Relaxed structures from a DFT study of interstitial Li at the coherent twin boundary on (111) in BN (F-43m)

They can include metastable forms and reference structures, such as a clean host or a free molecule. Learned potentials proposed many of the starting structures, and made any amorphous part.

A guest at one site (B192LiN192, charge +1), relaxed in r2SCAN:
385
Lattice="7.6573 -4.4209 0 0 8.8419 0 0 0 33.382" pbc="T T T"
N 3.826 -2.21 1.538
N 6.378 -2.209 1.537
N 2.551 0 1.537
N 5.103 0.001 1.538
N 7.655 0.001 1.538
N 1.274 2.212 1.537
N 3.828 2.212 1.537
N 6.379 2.211 1.538
N 2.551 4.421 1.538
N 5.103 4.422 1.538
N 7.655 4.421 1.537
N 1.274 6.631 1.537
B 5.102 -2.946 2.049
B 7.653 -2.945 2.045
B 3.828 -0.737 2.048
B 6.378 -0.735 2.049
B 2.553 1.476 2.045
B 5.104 1.475 2.049
B 7.655 1.473 2.049
B 1.274 3.686 2.048
B 3.828 3.686 2.049
B 6.378 3.684 2.048
B 2.551 5.894 2.049
B 1.274 8.103 2.045
N 5.101 -2.946 3.625
N 7.652 -2.945 3.62
N 3.828 -0.737 3.625
N 6.378 -0.735 3.625
N 2.553 1.476 3.62
N 5.104 1.475 3.625
N 7.655 1.473 3.625
N 1.274 3.687 3.625
N 3.828 3.686 3.625
N 6.377 3.684 3.625
N 2.551 5.894 3.625
N 1.274 8.102 3.62
B 5.104 -1.474 4.14
B 7.652 -1.467 4.129
B 1.274 0.738 4.108
B 3.833 0.738 4.129
B 6.379 0.738 4.14
B 5.101 2.947 4.14
B 7.652 2.942 4.129
B 2.554 2.954 4.129
B 1.274 5.16 4.14
B 3.827 5.159 4.14
B 6.372 5.159 4.129
B 2.553 7.363 4.129
N 5.108 -1.476 5.718
N 7.651 -1.461 5.709
N 1.274 0.738 5.664
N 3.839 0.735 5.709
N 6.379 0.738 5.717
N 5.098 2.945 5.718
N 7.647 2.939 5.709
N 2.554 2.96 5.709
N 1.274 5.165 5.718
N 3.826 5.159 5.717
N 6.366 5.156 5.709
N 2.559 7.36 5.709
B 6.378 -2.209 6.237
B 2.615 -0.036 6.183
B 5.115 -0.003 6.238
B 7.653 0.014 6.238
B 3.828 2.212 6.237
B 6.369 2.203 6.238
B 1.274 2.286 6.183
B 2.553 4.435 6.238
B 5.09 4.417 6.238
B 7.591 4.385 6.183
B 1.274 6.631 6.237
B 3.837 6.623 6.238
Li 1.274 0.738 7.283
N 6.369 -2.204 7.811
N 2.594 -0.024 7.823
N 5.108 0 7.807
N 7.653 0.006 7.807
N 3.836 2.217 7.811
N 6.375 2.207 7.807
N 1.274 2.262 7.823
N 2.553 4.427 7.807
N 5.097 4.421 7.807
N 7.611 4.396 7.823
N 1.274 6.621 7.811
N 3.83 6.628 7.807
B 3.853 -0.751 8.348
B 6.377 -0.727 8.342
B 5.111 1.471 8.342
B 7.648 1.469 8.342
B 1.274 3.716 8.348
B 3.828 3.694 8.342
B 6.352 3.669 8.348
B 2.557 5.89 8.342
B 5.094 5.892 8.342
B 7.592 -2.91 8.39
B 2.614 1.511 8.39
B 1.274 8.033 8.39
N 7.647 -2.942 9.921
N 3.832 -0.739 9.913
N 6.379 -0.735 9.912
N 2.558 1.479 9.921
N 5.104 1.474 9.912
N 7.654 1.473 9.912
N 1.274 3.691 9.913
N 3.827 3.686 9.912
N 6.374 3.682 9.913
N 2.551 5.894 9.912
N 5.101 5.895 9.912
N 1.274 8.097 9.921
B 2.558 -0.004 10.448
B 5.105 0.002 10.446
B 7.653 0.002 10.446
B 1.274 2.22 10.448
B 6.378 2.209 10.446
B 2.552 4.423 10.446
B 5.1 4.423 10.446
B 7.647 4.417 10.448
B 3.827 6.63 10.446
B 6.369 -2.204 10.453
B 3.836 2.217 10.453
B 1.274 6.621 10.453
N 6.376 -2.208 11.998
N 2.551 0 11.994
N 5.103 0.001 11.996
N 7.655 0.001 11.996
N 1.274 2.212 11.994
N 3.829 2.213 11.998
N 6.379 2.211 11.996
N 2.551 4.422 11.996
N 5.102 4.422 11.996
N 7.654 4.421 11.994
N 1.274 6.629 11.998
N 3.826 6.632 11.996
B 5.101 -1.472 12.527
B 7.654 -1.471 12.525
B 1.274 0.738 12.523
B 3.828 0.738 12.525
B 6.379 0.738 12.526
B 2.552 2.949 12.525
B 5.104 2.949 12.527
B 7.655 2.946 12.525
B 1.274 5.157 12.527
B 3.827 5.159 12.526
B 6.377 5.159 12.525
B 2.551 7.367 12.525
N 6.379 -3.683 14.076
N 2.55 -1.473 14.076
N 5.102 -1.473 14.077
N 7.655 -1.473 14.076
N 1.274 0.738 14.074
N 3.827 0.738 14.076
N 6.379 0.738 14.076
N 2.55 2.948 14.076
N 5.103 2.948 14.077
N 7.655 2.948 14.076
N 1.274 5.158 14.077
N 3.827 5.159 14.076
B 5.103 -2.946 14.604
B 7.655 -2.947 14.603
B 1.274 -0.736 14.603
B 3.827 -0.736 14.604
B 6.379 -0.736 14.604
B 2.551 1.474 14.603
B 5.103 1.474 14.604
B 7.655 1.474 14.604
B 1.274 3.685 14.604
B 3.827 3.685 14.604
B 6.379 3.685 14.604
B 2.551 5.895 14.604
N 5.103 -2.947 16.156
N 7.656 -2.947 16.156
N 1.274 -0.736 16.156
N 3.827 -0.736 16.156
N 6.379 -0.736 16.156
N 2.55 1.474 16.156
N 5.103 1.474 16.156
N 7.655 1.474 16.156
N 1.274 3.685 16.156
N 3.827 3.685 16.156
N 6.379 3.685 16.156
N 2.551 5.895 16.156
B 7.656 -4.42 16.682
B 3.827 -2.21 16.682
B 6.379 -2.21 16.682
B 2.55 0.001 16.682
B 5.103 0.001 16.682
B 7.655 0.001 16.682
B 1.274 2.211 16.682
B 3.827 2.211 16.682
B 6.379 2.211 16.682
B 2.551 4.422 16.682
B 5.103 4.422 16.682
B 1.274 6.632 16.682
N 7.656 -4.42 18.237
N 3.827 -2.21 18.237
N 6.379 -2.21 18.237
N 2.551 0.001 18.237
N 5.103 0.001 18.237
N 7.655 0.001 18.237
N 1.274 2.211 18.237
N 3.827 2.211 18.237
N 6.379 2.211 18.237
N 2.551 4.422 18.237
N 5.103 4.422 18.237
N 1.274 6.632 18.237
B 6.379 -3.683 18.761
B 2.551 -1.473 18.761
B 5.103 -1.473 18.761
B 7.656 -1.473 18.761
B 1.274 0.737 18.761
B 3.827 0.737 18.761
B 6.379 0.737 18.761
B 2.551 2.948 18.761
B 5.103 2.948 18.761
B 7.656 2.948 18.761
B 1.274 5.158 18.761
B 3.827 5.158 18.761
N 6.379 -3.684 20.318
N 2.551 -1.473 20.318
N 5.103 -1.473 20.318
N 7.656 -1.473 20.318
N 1.274 0.737 20.318
N 3.827 0.737 20.318
N 6.379 0.737 20.318
N 2.551 2.948 20.318
N 5.103 2.948 20.318
N 7.656 2.948 20.318
N 1.274 5.158 20.318
N 3.827 5.158 20.318
B 5.103 -2.947 20.84
B 7.656 -2.947 20.84
B 1.274 -0.736 20.84
B 3.827 -0.736 20.84
B 6.379 -0.736 20.84
B 2.551 1.474 20.84
B 5.103 1.474 20.84
B 7.656 1.474 20.84
B 1.274 3.685 20.84
B 3.827 3.685 20.84
B 6.379 3.685 20.84
B 2.551 5.895 20.84
N 5.103 -2.947 22.4
N 7.656 -2.947 22.4
N 1.274 -0.736 22.4
N 3.827 -0.736 22.4
N 6.379 -0.736 22.4
N 2.551 1.474 22.4
N 5.103 1.474 22.4
N 7.656 1.474 22.4
N 1.274 3.685 22.4
N 3.827 3.685 22.4
N 6.379 3.685 22.4
N 2.551 5.895 22.4
B 7.656 -4.42 22.92
B 3.827 -2.21 22.92
B 6.379 -2.21 22.92
B 2.551 0.001 22.92
B 5.103 0.001 22.92
B 7.656 0.001 22.92
B 1.275 2.211 22.92
B 3.827 2.211 22.92
B 6.379 2.211 22.92
B 2.551 4.422 22.92
B 5.103 4.422 22.92
B 1.275 6.632 22.92
N 7.656 -4.42 24.481
N 3.827 -2.21 24.481
N 6.379 -2.21 24.481
N 2.551 0.001 24.481
N 5.103 0.001 24.481
N 7.656 0.001 24.481
N 1.275 2.211 24.481
N 3.827 2.211 24.481
N 6.379 2.211 24.481
N 2.551 4.421 24.481
N 5.103 4.421 24.481
N 1.275 6.632 24.481
B 6.379 -3.684 25.005
B 2.551 -1.473 25.005
B 5.103 -1.473 25.005
B 7.656 -1.473 25.005
B 1.275 0.737 25.005
B 3.827 0.737 25.005
B 6.379 0.737 25.005
B 2.551 2.948 25.005
B 5.103 2.948 25.005
B 7.656 2.948 25.005
B 1.275 5.158 25.005
B 3.827 5.158 25.005
N 6.379 -3.684 26.581
N 2.551 -1.473 26.581
N 5.103 -1.473 26.581
N 7.656 -1.473 26.581
N 1.274 0.737 26.581
N 3.827 0.737 26.581
N 6.379 0.737 26.581
N 2.551 2.948 26.581
N 5.103 2.948 26.581
N 7.656 2.948 26.581
N 1.274 5.158 26.581
N 3.827 5.158 26.581
B 7.656 -4.42 27.101
B 3.827 -2.21 27.101
B 6.379 -2.21 27.101
B 2.551 0.001 27.101
B 5.103 0.001 27.101
B 7.656 0.001 27.101
B 1.274 2.211 27.101
B 3.827 2.211 27.101
B 6.379 2.211 27.101
B 2.551 4.421 27.101
B 5.103 4.422 27.101
B 1.274 6.632 27.101
N 7.656 -4.42 28.666
N 3.827 -2.21 28.666
N 6.379 -2.21 28.666
N 2.551 0.001 28.666
N 5.103 0.001 28.666
N 7.656 0.001 28.666
N 1.274 2.211 28.666
N 3.827 2.211 28.666
N 6.379 2.211 28.666
N 2.551 4.422 28.666
N 5.103 4.422 28.666
N 1.274 6.632 28.666
B 5.103 -2.947 29.181
B 7.656 -2.947 29.181
B 1.274 -0.736 29.181
B 3.827 -0.736 29.181
B 6.379 -0.736 29.181
B 2.551 1.474 29.181
B 5.103 1.474 29.181
B 7.656 1.474 29.181
B 1.274 3.685 29.181
B 3.827 3.685 29.181
B 6.379 3.685 29.181
B 2.551 5.895 29.181
N 5.103 -2.947 30.75
N 7.655 -2.947 30.75
N 1.274 -0.736 30.75
N 3.827 -0.736 30.75
N 6.379 -0.736 30.75
N 2.551 1.474 30.75
N 5.103 1.474 30.75
N 7.655 1.474 30.75
N 1.274 3.685 30.75
N 3.827 3.685 30.75
N 6.379 3.685 30.75
N 2.551 5.895 30.75
B 6.379 -3.683 31.263
B 2.551 -1.473 31.263
B 5.103 -1.473 31.263
B 7.655 -1.473 31.263
B 1.274 0.737 31.264
B 3.827 0.737 31.263
B 6.379 0.737 31.264
B 2.551 2.948 31.263
B 5.103 2.948 31.263
B 7.655 2.948 31.263
B 1.274 5.158 31.263
B 3.827 5.158 31.264
N 6.379 -3.683 32.834
N 2.551 -1.473 32.834
N 5.103 -1.473 32.834
N 7.655 -1.473 32.834
N 1.274 0.737 32.835
N 3.827 0.738 32.834
N 6.379 0.737 32.835
N 2.551 2.948 32.834
N 5.103 2.948 32.834
N 7.655 2.948 32.834
N 1.274 5.158 32.834
N 3.827 5.158 32.835
B 7.655 -4.42 33.346
B 3.827 -2.21 33.346
B 6.379 -2.209 33.346
B 2.551 0.001 33.346
B 5.103 0.001 33.346
B 7.655 0.001 33.346
B 1.274 2.211 33.346
B 3.827 2.211 33.346
B 6.379 2.211 33.346
B 2.551 4.421 33.346
B 5.103 4.422 33.346
B 1.274 6.631 33.346

A guest at one site (B192LiN192, charge +1), relaxed in r2SCAN:
385
Lattice="7.6573 -4.4209 0 0 8.8419 0 0 0 33.382" pbc="T T T"
N 6.382 -2.212 1.536
N 2.553 -0.001 1.536
N 5.106 -0.001 1.537
N 1.277 2.209 1.536
N 3.83 2.209 1.537
N 6.382 2.209 1.537
N 0.001 4.419 1.536
N 2.553 4.419 1.537
N 5.106 4.419 1.536
N 1.277 6.63 1.537
N 3.829 6.63 1.537
N 0.001 8.84 1.536
B 6.382 -0.738 2.05
B 0.001 1.472 2.05
B 2.553 1.472 2.05
B 1.277 3.683 2.05
B 6.382 3.682 2.05
B 5.106 5.893 2.05
B 1.277 8.103 2.05
B 3.829 -0.738 2.05
B 5.106 1.472 2.05
B 3.83 3.683 2.05
B 0.001 5.893 2.05
B 2.553 5.893 2.05
N 3.829 -0.738 3.621
N 6.382 -0.738 3.621
N 0.001 1.472 3.621
N 2.554 1.472 3.621
N 5.106 1.472 3.621
N 1.277 3.683 3.621
N 3.83 3.683 3.621
N 6.382 3.682 3.621
N 0.001 5.893 3.621
N 2.553 5.893 3.621
N 5.106 5.893 3.621
N 1.277 8.103 3.621
B 5.105 -1.475 4.133
B 1.277 0.735 4.132
B 3.83 0.735 4.133
B 6.382 0.735 4.133
B 0.001 2.946 4.132
B 2.554 2.946 4.133
B 5.106 2.946 4.133
B 1.277 5.156 4.133
B 3.83 5.156 4.133
B 6.382 5.156 4.132
B 0.001 7.366 4.133
B 2.553 7.367 4.133
N 5.105 -1.475 5.706
N 1.278 0.735 5.705
N 3.83 0.736 5.707
N 6.382 0.735 5.707
N 0.001 2.946 5.705
N 2.555 2.946 5.706
N 5.106 2.946 5.707
N 1.278 5.156 5.707
N 3.83 5.157 5.707
N 6.382 5.156 5.705
N 0.001 7.365 5.706
N 2.553 7.366 5.707
B 6.38 -2.211 6.213
B 2.554 -0.002 6.216
B 5.105 -0.001 6.218
B 1.279 2.21 6.213
B 3.831 2.21 6.218
B 6.382 2.207 6.218
B 0.001 4.42 6.216
B 2.555 4.42 6.218
B 5.105 4.419 6.216
B 1.277 6.628 6.218
B 3.829 6.63 6.218
B 0.001 8.838 6.213
N 6.38 -2.211 7.787
N 2.554 -0.002 7.793
N 5.105 -0.001 7.793
N 1.28 2.21 7.787
N 3.831 2.21 7.793
N 6.382 2.207 7.793
N 0.001 4.42 7.793
N 2.555 4.42 7.793
N 5.105 4.419 7.793
N 1.278 6.628 7.793
N 3.828 6.63 7.793
N 0.001 8.837 7.787
B 3.829 -0.738 8.312
B 6.38 -0.733 8.301
B 0.001 1.472 8.28
B 2.56 1.471 8.301
B 5.106 1.472 8.312
B 1.28 3.688 8.301
B 3.83 3.683 8.312
B 6.378 3.677 8.301
B 0.001 5.892 8.312
B 2.554 5.893 8.312
B 5.1 5.892 8.301
B 1.281 8.098 8.301
N 0.001 1.472 9.847
N 3.825 -0.736 9.903
N 6.373 -0.729 9.894
N 2.566 1.475 9.894
N 5.106 1.472 9.902
N 1.286 3.692 9.894
N 3.835 3.685 9.903
N 6.378 3.67 9.894
N 0.001 5.887 9.903
N 2.554 5.893 9.902
N 5.093 5.896 9.894
N 1.281 8.091 9.894
B 6.317 -2.174 10.371
B 2.555 -0.002 10.424
B 5.096 0.007 10.426
B 1.343 2.246 10.371
B 3.843 2.213 10.426
B 6.38 2.196 10.426
B 0.001 4.421 10.424
B 2.564 4.428 10.426
B 5.105 4.418 10.424
B 1.28 6.616 10.426
B 3.817 6.634 10.426
B 0.001 8.765 10.371
Li 0.001 1.472 11.467
N 6.339 -2.187 12.01
N 2.564 -0.008 11.997
N 5.102 0.003 11.994
N 1.321 2.234 12.01
N 3.836 2.21 11.994
N 6.38 2.203 11.994
N 0.001 4.431 11.997
N 2.557 4.424 11.994
N 5.096 4.413 11.997
N 1.28 6.624 11.994
N 3.824 6.631 11.994
N 0.001 8.79 12.01
B 5.079 -1.46 12.531
B 3.838 0.739 12.524
B 6.375 0.74 12.524
B 5.105 2.936 12.524
B 2.581 2.961 12.531
B 1.285 5.161 12.524
B 3.822 5.16 12.524
B 0.001 7.335 12.531
B 2.555 7.357 12.524
B 1.341 0.699 12.571
B 0.001 3.019 12.571
B 6.319 5.12 12.571
N 5.1 -1.472 14.085
N 1.285 0.731 14.091
N 3.831 0.737 14.082
N 6.381 0.735 14.082
N 2.559 2.949 14.085
N 5.107 2.944 14.082
N 0.001 2.954 14.091
N 1.279 5.156 14.082
N 3.829 5.157 14.082
N 6.375 5.152 14.091
N 0.001 7.36 14.085
N 2.553 7.365 14.082
B 3.827 -0.737 14.614
B 6.374 -0.732 14.618
B 0.001 1.472 14.613
B 2.564 1.476 14.618
B 5.106 1.472 14.612
B 1.285 3.689 14.618
B 3.833 3.684 14.614
B 6.38 3.672 14.618
B 0.001 5.889 14.614
B 2.554 5.893 14.612
B 5.096 5.897 14.618
B 1.279 8.093 14.618
N 5.104 -2.948 16.165
N 3.828 -0.738 16.165
N 6.38 -0.738 16.165
N 0.001 1.472 16.16
N 2.555 1.473 16.165
N 5.106 1.472 16.164
N 1.279 3.683 16.165
N 3.832 3.683 16.165
N 6.382 3.68 16.165
N 0.001 5.891 16.165
N 2.554 5.893 16.164
N 1.277 8.101 16.165
B 6.381 -2.211 16.692
B 2.554 -0.002 16.694
B 5.104 -0.001 16.694
B 1.279 2.21 16.692
B 3.831 2.21 16.694
B 6.382 2.207 16.694
B 0.001 4.42 16.694
B 2.555 4.42 16.694
B 5.106 4.419 16.694
B 1.277 6.628 16.694
B 3.828 6.631 16.694
B 0.001 8.839 16.692
N 3.829 -2.212 18.245
N 6.382 -2.212 18.243
N 0.001 -0.001 18.243
N 2.553 -0.001 18.244
N 5.106 -0.001 18.245
N 1.277 2.209 18.243
N 3.83 2.209 18.245
N 6.382 2.208 18.245
N 0.001 4.419 18.244
N 2.554 4.42 18.245
N 5.106 4.42 18.244
N 1.277 6.629 18.245
B 5.106 -1.475 18.772
B 1.277 0.735 18.771
B 3.83 0.735 18.772
B 6.382 0.735 18.772
B 0.001 2.946 18.771
B 2.554 2.946 18.772
B 5.106 2.946 18.772
B 1.277 5.156 18.772
B 3.83 5.156 18.772
B 6.382 5.156 18.771
B 0.001 7.366 18.772
B 2.553 7.367 18.772
N 6.382 -3.686 20.324
N 5.106 -1.475 20.324
N 1.277 0.735 20.324
N 3.83 0.735 20.325
N 6.382 0.735 20.325
N 0.001 2.946 20.324
N 2.553 2.946 20.324
N 5.106 2.946 20.325
N 1.277 5.156 20.325
N 3.83 5.156 20.325
N 0.001 7.367 20.324
N 2.553 7.367 20.325
B 3.83 -0.738 20.85
B 6.382 -0.738 20.85
B 0.001 1.472 20.85
B 2.553 1.472 20.85
B 5.106 1.472 20.85
B 1.277 3.683 20.85
B 3.83 3.683 20.85
B 6.382 3.683 20.85
B 0.001 5.893 20.85
B 2.553 5.893 20.85
B 5.106 5.893 20.85
B 1.277 8.104 20.85
N 3.83 -0.738 22.405
N 6.382 -0.738 22.405
N 0.001 1.472 22.405
N 2.553 1.472 22.405
N 5.106 1.472 22.405
N 1.277 3.683 22.405
N 3.83 3.683 22.405
N 6.382 3.683 22.405
N 0.001 5.893 22.405
N 2.553 5.893 22.405
N 5.106 5.893 22.405
N 1.277 8.104 22.405
B 6.382 -2.212 22.929
B 2.553 -0.001 22.929
B 5.106 -0.002 22.929
B 1.277 2.209 22.929
B 3.83 2.209 22.929
B 6.382 2.209 22.929
B 0.001 4.419 22.929
B 2.553 4.419 22.929
B 5.106 4.419 22.929
B 1.277 6.63 22.929
B 3.83 6.63 22.929
B 0.001 8.84 22.929
N 6.382 -2.212 24.486
N 2.553 -0.001 24.486
N 5.106 -0.001 24.486
N 1.277 2.209 24.486
N 3.83 2.209 24.486
N 6.382 2.209 24.486
N 0.001 4.419 24.486
N 2.553 4.419 24.486
N 5.106 4.419 24.486
N 1.277 6.63 24.486
N 3.83 6.63 24.486
N 0.001 8.84 24.486
B 5.106 -1.475 25.013
B 1.277 0.735 25.013
B 3.83 0.735 25.013
B 6.382 0.735 25.013
B 0.001 2.946 25.013
B 2.553 2.946 25.013
B 5.106 2.946 25.013
B 1.277 5.156 25.013
B 3.83 5.156 25.013
B 6.382 5.156 25.013
B 0.001 7.367 25.013
B 2.553 7.367 25.013
N 5.106 -1.475 26.584
N 1.277 0.735 26.584
N 3.829 0.735 26.584
N 6.382 0.735 26.584
N 0.001 2.946 26.584
N 2.553 2.946 26.584
N 5.106 2.946 26.584
N 1.277 5.156 26.584
N 3.829 5.156 26.584
N 6.382 5.156 26.584
N 0.001 7.367 26.584
N 2.553 7.367 26.584
B 6.382 -2.212 27.108
B 2.553 -0.001 27.108
B 5.106 -0.001 27.108
B 1.277 2.209 27.108
B 3.829 2.209 27.108
B 6.382 2.209 27.108
B 0.001 4.419 27.108
B 2.553 4.419 27.108
B 5.106 4.419 27.108
B 1.277 6.63 27.108
B 3.829 6.63 27.108
B 0.001 8.84 27.108
N 6.382 -2.212 28.668
N 2.553 -0.001 28.668
N 5.106 -0.001 28.668
N 1.277 2.209 28.668
N 3.829 2.209 28.668
N 6.382 2.209 28.668
N 0.001 4.419 28.668
N 2.553 4.419 28.668
N 5.106 4.419 28.668
N 1.277 6.63 28.668
N 3.829 6.63 28.668
N 0.001 8.84 28.668
B 3.829 -0.738 29.187
B 6.382 -0.738 29.187
B 0.001 1.472 29.187
B 2.553 1.472 29.187
B 5.106 1.472 29.187
B 1.277 3.683 29.187
B 3.829 3.683 29.187
B 6.382 3.683 29.187
B 0.001 5.893 29.187
B 2.553 5.893 29.187
B 5.106 5.893 29.187
B 1.277 8.104 29.187
N 3.829 -0.738 30.751
N 6.382 -0.738 30.751
N 0.001 1.472 30.751
N 2.553 1.472 30.751
N 5.106 1.472 30.751
N 1.277 3.683 30.751
N 3.829 3.683 30.751
N 6.382 3.683 30.751
N 0.001 5.893 30.751
N 2.553 5.893 30.751
N 5.106 5.893 30.751
N 1.277 8.104 30.751
B 5.106 -1.475 31.268
B 1.277 0.735 31.268
B 3.829 0.735 31.268
B 6.382 0.735 31.268
B 0.001 2.946 31.268
B 2.553 2.946 31.268
B 5.106 2.946 31.268
B 1.277 5.156 31.268
B 3.829 5.156 31.268
B 6.382 5.156 31.268
B 0.001 7.367 31.268
B 2.553 7.367 31.268
N 5.106 -1.475 32.835
N 1.277 0.735 32.834
N 3.829 0.735 32.835
N 6.382 0.735 32.835
N 0.001 2.946 32.834
N 2.553 2.946 32.835
N 5.106 2.946 32.835
N 1.277 5.156 32.835
N 3.83 5.156 32.835
N 6.382 5.156 32.834
N 0.001 7.367 32.835
N 2.553 7.367 32.835
B 6.382 -2.212 33.35
B 2.553 -0.001 33.35
B 5.106 -0.001 33.35
B 1.277 2.209 33.35
B 3.83 2.209 33.35
B 6.382 2.209 33.35
B 0.001 4.419 33.35
B 2.553 4.419 33.35
B 5.106 4.419 33.35
B 1.277 6.63 33.35
B 3.829 6.63 33.35
B 0.001 8.84 33.35
